Relaxed structures: F-43m BeSe(110) on P21/c Ba2TiO4(10-1)

4 cells of BeSe(110) on 1 of Ba2TiO4(10-1), with [1-10] along [010]; the film is strained by +5.0% and +1.8% in the plane and −1.0% along its normal. The learned potential PET-MAD placed the film on the substrate, for up to three pairs of terminations. DFT then relaxed up to 6 Å on each side of the interface, with the rest of the substrate held and the rest of the film rigid, and the same atoms of each slab alone.

The interface (24 Ba, 40 Be, 48 O, 40 Se and 12 Ti atoms), relaxed in r2SCAN+rVV10:
164
Lattice="7.6536 0 0 0 10.497 0 0 0 50.4" pbc="T T F"
O 0.936 0.413 7.422
O 4.827 2.398 7.538
Ba 2.191 2.599 7.9
O 3.703 9.778 8.142
Ba 6.048 0.283 8.366
O 5.271 5.269 8.547
Ti 5.717 3.523 8.623
O 7.555 3.457 8.579
Ti 1.97 10.087 8.636
Ba 3.798 7.308 8.834
Ba 0.019 6.218 9.07
O 1.312 8.497 9.208
O 1.928 0.828 10.002
O 5.297 2.916 10.292
O 2.398 5.77 10.263
O 5.892 7.609 10.328
O 6.219 10.436 11.175
Ba 0.02 2.288 11.463
O 7.563 5.057 11.488
Ba 4.984 5.149 11.635
Ti 5.535 8.811 11.642
Ba 3.81 1.307 11.845
Ti 1.672 5.25 11.832
Ba 1.205 8.904 11.832
O 3.757 8.923 11.847
O 2.439 3.667 12.278
O 2.032 6.476 13.129
O 6.312 8.313 13.227
O 1.341 0.73 13.262
O 5.622 2.567 13.361
O 5.209 5.358 14.301
O 3.91 0.063 14.559
Ba 3.83 7.769 14.62
Ba 6.448 0.152 14.665
Ti 5.966 3.741 14.705
Ti 2.139 0.236 14.827
Ba 2.622 3.825 14.867
Ba 0.004 6.705 14.911
O 0.083 3.913 14.973
O 1.383 9.116 15.23
O 1.795 1.409 16.171
O 5.168 3.247 16.27
O 2.486 6.16 16.305
O 5.859 7.997 16.403
O 6.271 0.291 17.344
O 7.57 5.494 17.601
Ba 7.65 2.702 17.663
Ba 5.032 5.582 17.707
Ti 5.514 9.171 17.747
Ti 1.687 5.666 17.869
Ba 1.205 9.255 17.909
Ba 3.823 1.638 17.954
O 3.744 9.344 18.015
O 2.444 4.049 18.273
O 2.032 6.84 19.214
O 1.341 1.093 19.347
O 6.312 8.677 19.312
O 5.622 2.931 19.445
O 5.244 5.682 20.452
Ba 3.833 8.159 20.695
O 3.871 0.624 20.758
Ti 6.055 4.07 20.774
O 0.17 4.231 20.845
Ba 6.446 0.434 20.86
Ti 2.081 0.571 20.922
Ba 2.679 4.158 20.911
Ba 0.032 7.034 20.912
O 1.421 9.397 21.212
O 2.522 6.442 22.231
O 1.577 1.586 22.353
O 5.442 3.528 22.43
O 5.865 8.499 22.418
O 0.018 5.871 23.374
O 6.319 0.528 23.582
Ba 5.122 6.127 23.648
Ba 3.85 1.934 23.664
O 3.708 9.83 23.718
Ba 0.007 3.018 23.794
O 2.367 4.175 23.809
Ti 1.763 5.882 23.778
Ti 5.447 9.457 23.907
Ba 1.229 9.313 23.975
O 2.504 7.243 24.88
O 6.136 8.284 25.221
Be 2.52 6.85 26.348
Be 6.269 7.461 26.501
Se 0.706 0.917 26.637
Se 0.494 5.883 26.637
Se 4.513 0.86 26.718
Se 4.52 5.899 26.744
Be 2.611 1.836 27.301
Be 6.411 1.795 27.298
Se 2.553 8.655 28.351
Be 0.612 4.795 28.49
Se 6.39 8.71 28.451
Be 0.682 9.908 28.511
Be 4.448 9.905 28.518
Se 2.561 3.511 28.585
Se 6.398 3.457 28.609
Be 4.501 4.756 28.552
Be 2.553 7.406 30.243
Se 0.652 0.805 30.301
Se 4.46 0.803 30.314
Se 0.645 6.098 30.31
Se 4.475 6.102 30.328
Be 6.392 7.386 30.28
Be 2.556 2.105 30.354
Be 6.383 2.076 30.37
Se 2.558 3.454 32.112
Se 6.385 3.454 32.112
Be 0.643 4.746 32.113
Be 4.47 4.746 32.113
Se 2.558 8.703 32.112
Se 6.385 8.703 32.112
Be 0.643 9.995 32.113
Be 4.47 9.995 32.113
Se 0.645 0.83 33.917
Se 4.472 0.83 33.917
Be 2.557 2.122 33.918
Be 6.384 2.122 33.918
Se 0.645 6.078 33.917
Se 4.472 6.078 33.917
Be 2.557 7.37 33.918
Be 6.384 7.37 33.918
Se 2.558 3.454 35.722
Se 6.385 3.454 35.722
Be 0.643 4.746 35.723
Be 4.47 4.746 35.723
Se 2.558 8.703 35.722
Se 6.385 8.703 35.722
Be 0.643 9.995 35.723
Be 4.47 9.995 35.723
Se 0.645 0.83 37.528
Se 4.472 0.83 37.528
Be 2.557 2.122 37.528
Be 6.384 2.122 37.528
Se 0.645 6.078 37.528
Se 4.472 6.078 37.528
Be 2.557 7.37 37.528
Be 6.384 7.37 37.528
Se 2.56 3.446 39.325
Se 6.386 3.446 39.325
Be 0.646 4.74 39.312
Be 4.472 4.74 39.312
Se 2.56 8.694 39.325
Se 6.386 8.694 39.325
Be 0.646 9.989 39.312
Be 4.472 9.989 39.312
Se 0.647 0.835 41.135
Se 4.473 0.835 41.135
Se 0.647 6.083 41.135
Se 4.473 6.083 41.135
Be 2.56 2.126 41.173
Be 6.387 2.126 41.173
Be 2.56 7.375 41.173
Be 6.387 7.375 41.173
Be 0.645 4.363 42.482
Be 4.472 4.363 42.482
Be 0.645 9.612 42.482
Be 4.472 9.612 42.482
Se 2.56 3.394 43
Se 6.386 3.394 43
Se 2.56 8.643 43
Se 6.386 8.643 43

The strained slab of F-43m BeSe(110) alone (40 Be and 40 Se atoms), relaxed in r2SCAN+rVV10:
80
Lattice="7.6536 0 0 0 10.497 0 0 0 30.24" pbc="T T F"
Se 0.641 0.783 6.943
Se 4.469 0.783 6.943
Se 0.642 6.031 6.943
Se 4.467 6.031 6.943
Be 2.555 1.755 7.461
Be 6.382 1.755 7.46
Be 2.555 7.005 7.459
Be 6.382 7.003 7.461
Se 2.555 3.47 8.807
Se 6.382 3.47 8.807
Be 0.642 4.758 8.766
Be 4.469 4.758 8.766
Se 2.555 8.718 8.806
Se 6.382 8.719 8.807
Be 0.642 10.007 8.766
Be 4.469 10.007 8.766
Se 0.639 0.83 10.611
Se 4.466 0.83 10.611
Be 2.554 2.127 10.626
Be 6.381 2.127 10.626
Se 0.64 6.079 10.611
Se 4.466 6.079 10.611
Be 2.554 7.375 10.626
Be 6.381 7.375 10.626
Se 2.551 3.463 12.409
Se 6.378 3.463 12.409
Be 0.637 4.755 12.41
Be 4.464 4.755 12.41
Se 2.551 8.712 12.409
Se 6.378 8.712 12.409
Be 0.637 10.004 12.41
Be 4.464 10.004 12.41
Se 0.638 0.839 14.215
Se 4.465 0.839 14.215
Be 2.55 2.131 14.216
Be 6.377 2.131 14.216
Se 0.638 6.088 14.215
Se 4.465 6.088 14.215
Be 2.55 7.38 14.216
Be 6.377 7.38 14.216
Se 2.551 3.463 16.02
Se 6.378 3.463 16.02
Be 0.637 4.755 16.021
Be 4.464 4.755 16.021
Se 2.551 8.712 16.02
Se 6.378 8.712 16.02
Be 0.637 10.004 16.021
Be 4.464 10.004 16.021
Se 0.638 0.839 17.825
Se 4.465 0.839 17.825
Be 2.55 2.131 17.826
Be 6.377 2.131 17.826
Se 0.638 6.088 17.825
Se 4.465 6.088 17.825
Be 2.55 7.38 17.826
Be 6.377 7.38 17.826
Se 2.553 3.455 19.623
Se 6.38 3.455 19.623
Be 0.639 4.75 19.61
Be 4.466 4.75 19.61
Se 2.553 8.704 19.623
Se 6.38 8.704 19.623
Be 0.639 9.998 19.61
Be 4.466 9.998 19.61
Se 0.64 0.844 21.432
Se 4.467 0.844 21.432
Se 0.64 6.092 21.432
Se 4.467 6.092 21.432
Be 2.553 2.135 21.471
Be 6.38 2.135 21.471
Be 2.553 7.384 21.471
Be 6.38 7.384 21.471
Be 0.638 4.372 22.78
Be 4.465 4.372 22.78
Be 0.638 9.621 22.78
Be 4.465 9.621 22.78
Se 2.553 3.404 23.297
Se 6.38 3.404 23.297
Se 2.553 8.652 23.297
Se 6.38 8.652 23.297
